Relaxed crystal structures

GdOsB2 (Pnma), relaxed in r2SCAN:
{"group": "Pnma", "cell": {"a": 5.91, "b": 5.335, "c": 6.409}, "sites": [["Gd", "4c", 0.009, 0.25, 0.163], ["Os", "4c", 0.1786, 0.25, 0.6827], ["B", "8d", 0.1337, 0.583, 0.4591]]}

Gd2Co3Ru3B4 (P6/mmm), relaxed in r2SCAN:
{"group": "P6/mmm", "cell": {"a": 5.342, "c": 5.836}, "sites": [["Gd", "2e", 0, 0, 0.2447], ["Co", "3f", 0.5, 0, 0], ["Ru", "3g", 0.5, 0, 0.5], ["B", "4h", "1/3", "2/3", 0.2322]]}

GdCo2RuB2 (Cmmm), relaxed in r2SCAN:
{"group": "Cmmm", "cell": {"a": 5.037, "b": 9.236, "c": 3.027}, "sites": [["Gd", "2a", 0, 0, 0], ["Ru", "2c", 0.5, 0, 0.5], ["Co", "4f", 0.25, 0.25, 0.5], ["B", "4i", 0, 0.3264, 0]]}

YCo2RuB2 (Cmmm), no spin, relaxed in r2SCAN:
{"group": "Cmmm", "cell": {"a": 5.028, "b": 9.184, "c": 2.984}, "sites": [["Y", "2a", 0, 0, 0], ["Ru", "2c", 0.5, 0, 0.5], ["Co", "4f", 0.25, 0.25, 0.5], ["B", "4i", 0, 0.3256, 0]]}

GdCo2NiB2 (Cmmm), relaxed in r2SCAN:
{"group": "Cmmm", "cell": {"a": 5.079, "b": 8.67, "c": 2.985}, "sites": [["Gd", "2a", 0, 0, 0], ["Ni", "2c", 0.5, 0, 0.5], ["Co", "4f", 0.25, 0.25, 0.5], ["B", "4i", 0, 0.3313, 0]]}

YCo2NiB2 (Cmmm), no spin, relaxed in r2SCAN:
{"group": "Cmmm", "cell": {"a": 4.994, "b": 8.537, "c": 3.03}, "sites": [["Y", "2a", 0, 0, 0], ["Ni", "2c", 0.5, 0, 0.5], ["Co", "4f", 0.25, 0.25, 0.5], ["B", "4i", 0, 0.3288, 0]]}

Gd3Co7Ir2B6 (Cmmm), relaxed in r2SCAN:
{"group": "Cmmm", "cell": {"a": 5.124, "b": 9.024, "c": 8.937}, "sites": [["Gd", "4k", 0, 0, 0.1642], ["Gd", "2d", 0, 0, 0.5], ["Co", "2b", 0.5, 0, 0], ["Co", "4e", 0.25, 0.25, 0], ["Co", "8m", 0.25, 0.25, 0.3294], ["Ir", "4l", 0, 0.5, 0.3327], ["B", "8n", 0, 0.3281, 0.1612], ["B", "4j", 0, 0.3191, 0.5]]}
